Relaxed crystal structures

MgBe2H6 (I4/mcm), relaxed in r2SCAN:
{"group": "I4/mcm", "cell": {"a": 4.867, "c": 11.671}, "sites": [["Mg", "4a", 0, 0, 0.25], ["Be", "8g", 0, 0.5, 0.087], ["H", "16l", 0.165, 0.665, 0.1636], ["H", "8h", 0.3488, 0.8488, 0]]}
